Relaxed structures from a DFT study of these cases, among others:
- the reaction Al* + F* + HCl(g) → AlCl* + HF(g) at the added Al atom (originally bonded to 5 F) on α-AlF3(01-12) with one added AlF3 unit
- the reaction AlCl* + 2 F* → AlF2Cl(g) at the added Al atom (originally bonded to 5 F) on α-AlF3(01-12) with one added AlF3 unit
- the added Al atom (originally bonded to 5 F) carrying 1 Cl (the surface has 1 F fewer) on α-AlF3(01-12) with one added AlF3 unit
- the etch reaction AlF3(s) + HCl(g) → AlF2Cl(g) + HF(g) of bulk AlF3 (R-3c)
- the reaction Al* + 3 F* + HCl(g) → AlF2Cl(g) + HF(g) at the added Al atom (originally bonded to 5 F) on α-AlF3(01-12) with one added AlF3 unit
- the reaction Al* + 3 F* → AlF3(g) at the added Al atom (originally bonded to 5 F) on α-AlF3(01-12) with one added AlF3 unit
- gaseous AlF2Cl
- the reaction Al* + 3 F* + SiCl4(g) → AlF2Cl(g) + SiFCl3(g) at the added Al atom (originally bonded to 5 F) on α-AlF3(01-12) with one added AlF3 unit

They can include metastable forms and reference structures, such as a clean host or a free molecule. Learned potentials proposed many of the starting structures, and made any amorphous part.

A slab (Al49ClF146), relaxed in r2SCAN+rVV10 with the first 56 atoms held:
196
Lattice="13.872 0 0 0.5614 13.8607 0 0 0 32.5" pbc="T T F"
F 6.68 0.451 6
F 13.616 0.451 6.001
F 3.353 3.916 6
F 10.285 3.914 6.001
F 6.958 7.379 6.001
F 13.898 7.383 6
F 3.633 10.847 6
F 10.57 10.849 6.001
F 1.965 0.369 7.363
F 8.901 0.369 7.363
F 3.991 1.794 7.396
F 10.927 1.794 7.397
F 5.574 3.834 7.363
F 12.509 3.834 7.362
F 0.663 5.26 7.395
F 7.6 5.259 7.396
F 2.246 7.3 7.363
F 9.181 7.299 7.362
F 4.272 8.725 7.396
F 11.207 8.725 7.395
F 5.854 10.765 7.363
F 12.791 10.765 7.363
F 0.944 12.19 7.396
F 7.88 12.19 7.396
Al 0.153 0.141 7.579
Al 7.089 0.141 7.579
Al 3.762 3.606 7.579
Al 10.697 3.606 7.58
Al 0.434 7.072 7.579
Al 7.37 7.071 7.579
Al 4.042 10.536 7.579
Al 10.978 10.537 7.579
Al 3.605 0.18 7.966
Al 10.541 0.18 7.967
Al 0.277 3.646 7.966
Al 7.214 3.645 7.967
Al 3.886 7.111 7.966
Al 10.822 7.111 7.965
Al 0.559 10.576 7.966
Al 7.494 10.576 7.966
F 6.93 1.913 8.076
F 13.866 1.913 8.076
F 2.002 3.298 8.083
F 8.938 3.297 8.086
F 3.603 5.378 8.076
F 10.539 5.378 8.075
F 5.611 6.763 8.085
F 12.546 6.763 8.082
F 7.211 8.843 8.075
F 14.147 8.843 8.077
F 2.283 10.227 8.084
F 9.219 10.228 8.083
F 3.883 12.308 8.076
F 10.819 12.308 8.077
F 5.891 13.693 8.084
F 12.827 13.693 8.084
F 11.034 3.353 9.427
F 0.812 6.846 9.406
F 7.741 6.805 9.428
F 4.417 10.25 9.419
F 11.349 10.276 9.431
F 8.043 13.734 9.424
F 4.089 3.347 9.457
F 1.082 13.784 9.461
F 3.294 0.619 9.603
F 10.252 0.602 9.625
F 13.891 4.013 9.612
F 6.956 4.062 9.626
F 3.562 7.527 9.613
F 10.498 7.538 9.612
F 14.119 10.95 9.625
F 7.182 10.993 9.619
F 5.478 0.589 10.848
F 4.564 12.383 10.831
F 12.409 0.613 10.941
F 7.655 2.007 10.911
F 4.263 5.462 10.88
F 11.199 5.492 10.896
F 5.721 7.515 10.871
F 12.653 7.59 10.887
F 7.867 8.941 10.902
F 2.404 10.966 10.891
F 9.338 10.999 10.895
F 11.503 12.413 10.894
F 9.075 4.09 10.991
F 0.947 8.934 10.969
Al 7.225 0.273 11.144
F 0.689 2.021 11.099
F 2.124 4.052 11.09
Al 0.53 7.212 11.13
Al 7.467 7.197 11.146
Al 4.155 10.653 11.134
Al 0.285 0.252 11.223
Al 3.907 3.72 11.213
Al 10.813 3.742 11.159
Al 11.093 10.679 11.151
Al 3.762 0.253 11.303
Al 4.005 7.186 11.344
Al 10.94 7.227 11.346
Al 10.692 0.284 11.37
Al 7.359 3.733 11.387
Al 0.371 3.775 11.352
F 13.94 5.54 11.43
Al 0.688 10.662 11.381
Al 7.625 10.672 11.36
F 12.509 3.367 11.504
F 3.515 2.001 11.642
F 10.404 2.045 11.633
F 5.637 3.346 11.552
F 7.079 5.498 11.627
F 2.246 6.858 11.594
F 9.186 6.888 11.611
F 3.768 8.955 11.613
F 10.675 8.987 11.617
F 5.871 10.347 11.618
F 12.802 10.336 11.633
F 7.38 12.436 11.621
F 14.305 12.398 11.579
F 2.587 13.764 11.587
F 9.497 13.798 11.621
F 6.896 0.733 12.891
F 3.857 4.183 12.944
F 10.7 4.203 12.942
F 14.092 7.485 12.928
F 7.136 7.649 12.887
F 3.845 11.126 12.877
F 10.792 11.153 12.894
F 13.888 0.485 12.976
F 4.792 13.741 12.989
F 11.075 0.005 13.089
F 7.685 3.484 13.133
F 0.366 3.932 13.113
F 4.393 6.919 13.058
F 11.319 6.965 13.064
F 1.066 10.421 13.118
F 8.002 10.397 13.087
F 2.199 0.628 14.239
F 4.323 2.035 14.302
F 2.332 7.478 14.345
F 9.063 0.623 14.407
F 11.242 2.164 14.389
F 9.273 7.589 14.37
F 4.502 9.034 14.389
F 11.447 9.094 14.411
F 5.98 10.998 14.44
F 8.134 12.529 14.428
Al 7.325 0.405 14.536
F 2.22 3.428 14.47
F 7.838 5.601 14.5
Al 7.534 7.334 14.54
Al 4.242 10.768 14.522
Al 11.187 10.834 14.548
F 12.937 11.029 14.491
Al 10.924 3.878 14.632
Al 0.607 7.313 14.606
F 1.279 12.502 14.596
Al 3.917 0.332 14.723
Al 0.444 0.39 14.732
F 13.93 2.126 14.671
Al 3.975 3.776 14.703
F 5.726 4.044 14.671
Al 10.848 0.412 14.916
Al 0.533 3.798 14.902
Al 4.097 7.271 14.882
Al 11.017 7.36 14.889
Al 7.754 10.777 14.928
Al 7.488 3.841 15.015
F 0.866 5.584 15.028
Al 0.83 10.779 14.986
F 5.67 0.069 15.12
F 9.296 3.517 15.111
F 12.624 4.12 15.149
F 3.747 5.497 15.1
F 10.694 5.566 15.09
F 5.902 7.005 15.109
F 12.812 7.043 15.103
F 2.641 10.452 15.146
F 9.554 10.496 15.114
F 4.131 12.452 15.113
F 12.613 0.077 15.162
F 7.199 2.02 15.199
F 0.523 8.96 15.153
F 7.425 8.979 15.156
F 11.057 12.474 15.16
F 1.074 0.816 16.405
F 3.502 0.828 16.383
F 3.583 3.247 16.408
F 3.75 7.723 16.447
F 10.509 0.895 16.474
F 10.71 7.761 16.474
F 7.453 11.21 16.505
F 1.047 3.361 16.574
F 7.358 4.235 16.622
F 0.534 11.082 16.592
Al 2.301 2.059 17.015
Cl 2.353 2.003 19.077

A slab (Al49ClF146), relaxed in r2SCAN+rVV10 with the first 56 atoms held:
196
Lattice="13.872 0 0 0.5614 13.8607 0 0 0 32.5" pbc="T T F"
F 6.68 0.451 6
F 13.616 0.451 6.001
F 3.353 3.916 6
F 10.285 3.914 6.001
F 6.958 7.379 6.001
F 13.898 7.383 6
F 3.633 10.847 6
F 10.57 10.849 6.001
F 1.965 0.369 7.363
F 8.901 0.369 7.363
F 3.991 1.794 7.396
F 10.927 1.794 7.397
F 5.574 3.834 7.363
F 12.509 3.834 7.362
F 0.663 5.26 7.395
F 7.6 5.259 7.396
F 2.246 7.3 7.363
F 9.181 7.299 7.362
F 4.272 8.725 7.396
F 11.207 8.725 7.395
F 5.854 10.765 7.363
F 12.791 10.765 7.363
F 0.944 12.19 7.396
F 7.88 12.19 7.396
Al 0.153 0.141 7.579
Al 7.089 0.141 7.579
Al 3.762 3.606 7.579
Al 10.697 3.606 7.58
Al 0.434 7.072 7.579
Al 7.37 7.071 7.579
Al 4.042 10.536 7.579
Al 10.978 10.537 7.579
Al 3.605 0.18 7.966
Al 10.541 0.18 7.967
Al 0.277 3.646 7.966
Al 7.214 3.645 7.967
Al 3.886 7.111 7.966
Al 10.822 7.111 7.965
Al 0.559 10.576 7.966
Al 7.494 10.576 7.966
F 6.93 1.913 8.076
F 13.866 1.913 8.076
F 2.002 3.298 8.083
F 8.938 3.297 8.086
F 3.603 5.378 8.076
F 10.539 5.378 8.075
F 5.611 6.763 8.085
F 12.546 6.763 8.082
F 7.211 8.843 8.075
F 14.147 8.843 8.077
F 2.283 10.227 8.084
F 9.219 10.228 8.083
F 3.883 12.308 8.076
F 10.819 12.308 8.077
F 5.891 13.693 8.084
F 12.827 13.693 8.084
F 11.038 3.35 9.423
F 0.808 6.827 9.412
F 7.744 6.805 9.427
F 4.416 10.257 9.421
F 11.35 10.271 9.426
F 8.038 13.734 9.422
F 4.096 3.347 9.453
F 1.08 13.77 9.463
F 3.293 0.616 9.606
F 10.249 0.606 9.62
F 13.896 4.038 9.612
F 6.957 4.064 9.625
F 3.563 7.535 9.611
F 10.502 7.535 9.613
F 7.18 10.992 9.618
F 14.121 10.965 9.624
F 4.565 12.391 10.842
F 5.474 0.591 10.854
F 12.408 0.603 10.942
F 7.654 2.007 10.905
F 4.27 5.47 10.869
F 11.205 5.487 10.894
F 5.727 7.522 10.867
F 12.659 7.568 10.888
F 0.943 8.929 10.939
F 7.872 8.941 10.901
F 2.405 10.971 10.895
F 9.338 10.995 10.889
F 11.497 12.409 10.881
F 0.693 2.015 11.042
F 9.082 4.091 10.982
Al 7.221 0.273 11.141
F 2.13 4.051 11.079
Al 0.537 7.204 11.135
Al 7.473 7.198 11.145
Al 4.156 10.66 11.139
Al 11.092 10.675 11.145
Al 0.286 0.254 11.224
Al 3.913 3.727 11.204
Al 10.819 3.738 11.156
Al 3.758 0.261 11.312
Al 4.012 7.195 11.34
Al 10.945 7.22 11.347
Al 10.686 0.28 11.357
Al 7.366 3.735 11.382
Al 0.38 3.759 11.351
Al 0.689 10.658 11.374
Al 7.625 10.672 11.358
F 12.516 3.362 11.493
F 13.966 5.526 11.494
F 3.516 2.011 11.64
F 10.405 2.042 11.628
F 5.642 3.352 11.555
F 7.084 5.499 11.626
F 2.255 6.863 11.595
F 9.191 6.885 11.61
F 3.768 8.963 11.612
F 10.683 8.981 11.613
F 5.871 10.348 11.62
F 12.803 10.337 11.623
F 7.378 12.436 11.618
F 14.314 12.399 11.611
F 2.586 13.771 11.6
F 9.491 13.796 11.61
F 6.892 0.732 12.887
F 3.854 4.205 12.928
F 10.716 4.197 12.94
F 14.1 7.515 12.924
F 7.149 7.648 12.886
F 3.851 11.142 12.883
F 10.789 11.144 12.885
F 0.037 0.56 12.975
F 4.762 13.763 13.011
F 7.718 3.482 13.121
F 0.388 3.798 13.122
F 4.41 6.942 13.05
F 11.326 6.957 13.065
F 1.064 10.359 13.1
F 8.001 10.402 13.085
F 11.614 13.851 13.069
F 2.185 0.633 14.349
F 4.344 2.056 14.288
F 2.345 7.495 14.338
F 9.06 0.633 14.389
F 11.267 2.151 14.371
F 9.289 7.587 14.382
F 4.522 9.058 14.39
F 11.455 9.083 14.408
F 5.989 11.024 14.448
F 8.144 12.533 14.432
Al 7.325 0.408 14.531
F 2.265 3.419 14.491
F 7.865 5.604 14.496
Al 7.549 7.335 14.539
Al 4.251 10.795 14.531
Al 11.186 10.823 14.538
F 12.934 11.015 14.471
F 1.267 12.459 14.455
Al 10.955 3.864 14.628
F 5.763 4.075 14.615
Al 0.622 7.311 14.597
Al 0.418 0.327 14.736
Al 4.017 3.809 14.678
Al 3.924 0.365 14.756
F 0.111 2.077 14.831
Al 10.831 0.4 14.891
Al 0.579 3.768 14.925
Al 4.114 7.296 14.874
Al 11.035 7.35 14.891
Al 0.834 10.763 14.949
Al 7.761 10.779 14.928
Al 7.514 3.843 14.997
F 0.883 5.568 14.968
F 12.575 0.009 15.076
F 5.678 0.075 15.124
F 9.321 3.51 15.106
F 12.661 4.094 15.147
F 3.767 5.527 15.068
F 10.728 5.552 15.091
F 5.916 7.011 15.106
F 12.833 7.033 15.1
F 7.429 8.982 15.147
F 2.647 10.461 15.134
F 9.556 10.478 15.105
F 4.14 12.476 15.147
F 11.033 12.461 15.147
F 7.203 2.027 15.183
F 0.531 8.954 15.171
F 3.595 0.948 16.411
F 10.516 0.895 16.45
F 3.716 3.359 16.406
F 3.76 7.743 16.439
F 10.737 7.75 16.478
F 0.551 11.133 16.543
F 7.476 11.203 16.509
F 1.166 3.427 16.613
F 7.364 4.222 16.606
Cl 0.921 0.485 16.994
Al 2.481 2.22 17.127
F 2.7 2.364 18.735

A slab (Al49ClF146), relaxed in r2SCAN+rVV10 with the first 56 atoms held:
196
Lattice="13.872 0 0 0.5614 13.8607 0 0 0 32.5" pbc="T T F"
F 6.68 0.451 6
F 13.616 0.451 6.001
F 3.353 3.916 6
F 10.285 3.914 6.001
F 6.958 7.379 6.001
F 13.898 7.383 6
F 3.633 10.847 6
F 10.57 10.849 6.001
F 1.965 0.369 7.363
F 8.901 0.369 7.363
F 3.991 1.794 7.396
F 10.927 1.794 7.397
F 5.574 3.834 7.363
F 12.509 3.834 7.362
F 0.663 5.26 7.395
F 7.6 5.259 7.396
F 2.246 7.3 7.363
F 9.181 7.299 7.362
F 4.272 8.725 7.396
F 11.207 8.725 7.395
F 5.854 10.765 7.363
F 12.791 10.765 7.363
F 0.944 12.19 7.396
F 7.88 12.19 7.396
Al 0.153 0.141 7.579
Al 7.089 0.141 7.579
Al 3.762 3.606 7.579
Al 10.697 3.606 7.58
Al 0.434 7.072 7.579
Al 7.37 7.071 7.579
Al 4.042 10.536 7.579
Al 10.978 10.537 7.579
Al 3.605 0.18 7.966
Al 10.541 0.18 7.967
Al 0.277 3.646 7.966
Al 7.214 3.645 7.967
Al 3.886 7.111 7.966
Al 10.822 7.111 7.965
Al 0.559 10.576 7.966
Al 7.494 10.576 7.966
F 6.93 1.913 8.076
F 13.866 1.913 8.076
F 2.002 3.298 8.083
F 8.938 3.297 8.086
F 3.603 5.378 8.076
F 10.539 5.378 8.075
F 5.611 6.763 8.085
F 12.546 6.763 8.082
F 7.211 8.843 8.075
F 14.147 8.843 8.077
F 2.283 10.227 8.084
F 9.219 10.228 8.083
F 3.883 12.308 8.076
F 10.819 12.308 8.077
F 5.891 13.693 8.084
F 12.827 13.693 8.084
F 4.142 3.337 9.423
F 11.074 3.343 9.425
F 0.811 6.801 9.42
F 7.746 6.806 9.425
F 4.424 10.265 9.42
F 11.352 10.271 9.423
F 8.037 13.734 9.419
F 1.08 13.754 9.459
F 3.283 0.618 9.604
F 10.245 0.605 9.62
F 6.897 4.069 9.615
F 13.839 4.053 9.618
F 3.575 7.529 9.617
F 10.506 7.533 9.614
F 7.182 10.999 9.616
F 14.118 10.997 9.614
F 5.465 0.604 10.841
F 12.402 0.602 10.941
F 0.672 2.01 10.937
F 7.604 2.018 10.887
F 2.132 4.059 10.876
F 9.061 4.067 10.875
F 4.274 5.475 10.893
F 11.207 5.484 10.885
F 5.735 7.525 10.882
F 12.669 7.531 10.876
F 0.949 8.94 10.867
F 7.882 8.948 10.888
F 2.415 10.986 10.873
F 9.342 10.995 10.883
F 4.57 12.409 10.865
F 11.491 12.413 10.885
Al 7.212 0.278 11.134
Al 3.879 3.738 11.137
Al 10.815 3.744 11.144
Al 0.55 7.206 11.137
Al 7.488 7.208 11.143
Al 4.162 10.668 11.135
Al 11.098 10.674 11.141
Al 0.282 0.27 11.218
Al 3.752 0.28 11.309
Al 7.352 3.748 11.349
Al 0.698 10.666 11.349
Al 10.683 0.282 11.362
Al 0.414 3.744 11.357
Al 4.021 7.207 11.353
Al 10.958 7.213 11.352
Al 7.631 10.677 11.353
F 3.505 2.036 11.613
F 10.421 2.048 11.615
F 5.598 3.42 11.611
F 12.529 3.428 11.618
F 7.099 5.509 11.617
F 14.033 5.511 11.601
F 2.268 6.884 11.61
F 9.203 6.887 11.613
F 3.776 8.969 11.614
F 10.704 8.975 11.612
F 12.813 10.343 11.606
F 5.878 10.35 11.61
F 7.376 12.443 11.611
F 14.324 12.418 11.623
F 2.585 13.796 11.614
F 9.482 13.82 11.609
F 6.883 0.739 12.879
F 3.57 4.172 12.887
F 10.493 4.211 12.879
F 7.18 7.674 12.881
F 14.116 7.669 12.874
F 3.866 11.135 12.87
F 10.784 11.136 12.876
F 4.226 0.037 13.02
F 0.036 0.679 12.967
F 11.038 0.006 13.078
F 0.819 3.52 13.068
F 7.739 3.475 13.07
F 4.409 6.923 13.071
F 11.343 6.943 13.072
F 1.094 10.355 13.055
F 8.001 10.413 13.079
F 2.197 0.685 14.321
F 1.25 12.492 14.326
F 9.043 0.629 14.426
F 11.186 2.155 14.419
F 5.714 4.099 14.388
F 12.646 4.129 14.402
F 0.94 5.623 14.426
F 7.865 5.612 14.421
F 2.399 7.571 14.413
F 9.328 7.567 14.421
F 4.549 9.065 14.377
F 11.475 9.077 14.414
F 12.941 11.028 14.39
F 8.114 12.546 14.418
Al 7.311 0.42 14.526
Al 3.975 3.908 14.542
Al 10.909 3.888 14.528
Al 0.652 7.357 14.527
Al 7.588 7.351 14.531
Al 4.253 10.792 14.524
Al 11.202 10.816 14.525
F 5.993 11.024 14.465
F 4.274 2.147 14.579
Al 0.43 0.368 14.706
Al 3.897 0.38 14.779
Al 10.828 0.397 14.919
Al 0.534 3.873 14.903
Al 7.482 3.868 14.906
Al 4.159 7.34 14.91
Al 11.096 7.333 14.917
Al 0.837 10.803 14.888
Al 7.77 10.791 14.929
F 4.125 12.488 15.028
F 5.658 0.117 15.134
F 12.592 0.075 15.074
F 0.238 2.105 15.063
F 7.168 2.063 15.123
F 2.356 3.572 15.116
F 9.276 3.569 15.105
F 3.858 5.542 15.148
F 10.778 5.534 15.135
F 5.96 7.026 15.097
F 12.895 7.029 15.095
F 0.527 8.998 15.129
F 7.461 8.994 15.143
F 2.642 10.477 15.1
F 9.566 10.491 15.087
F 11.063 12.452 15.14
F 0.946 0.076 16.425
F 3.491 0.637 16.509
F 10.508 0.825 16.493
F 0.251 4.284 16.489
F 7.143 4.266 16.483
F 3.877 7.774 16.487
F 10.804 7.757 16.496
F 0.529 11.225 16.466
F 7.498 11.226 16.509
F 3.286 12.162 17.594
Al 2.818 13.734 17.568
Cl 1.983 1.042 19.242
